Relaxed point defects in SmCu2Si2 (I4/mmm)

Each is one defect in a periodic cell, named by the atoms that it adds and removes. Nearby atoms may have rearranged, and its site needn't be the most stable one. Unless it was free, the lattice is the bulk crystal's, which may come from another functional.

One interstitial H atom (Cu4HSi4Sm2), relaxed in r2SCAN with the lattice free:
11
Lattice="-0.0006 -0.0186 -9.8447 -2.0352 2.0128 -14.7635 4.0595 4.0721 0.0077" pbc="T T T"
Sm 0 4.008 -19.781
Si 2.027 5.948 -18.572
Cu -0.012 2.046 -17.309
Sm 2.019 6.049 -14.833
H 0.002 2.403 -13.878
Cu 2.033 4.106 -12.4
Cu -0.014 1.847 -12.305
Si 2.025 2.048 -8.734
Cu 2.037 4.004 -7.423
Si -0.008 0.012 -6.19
Si 2.034 2.082 -1.303
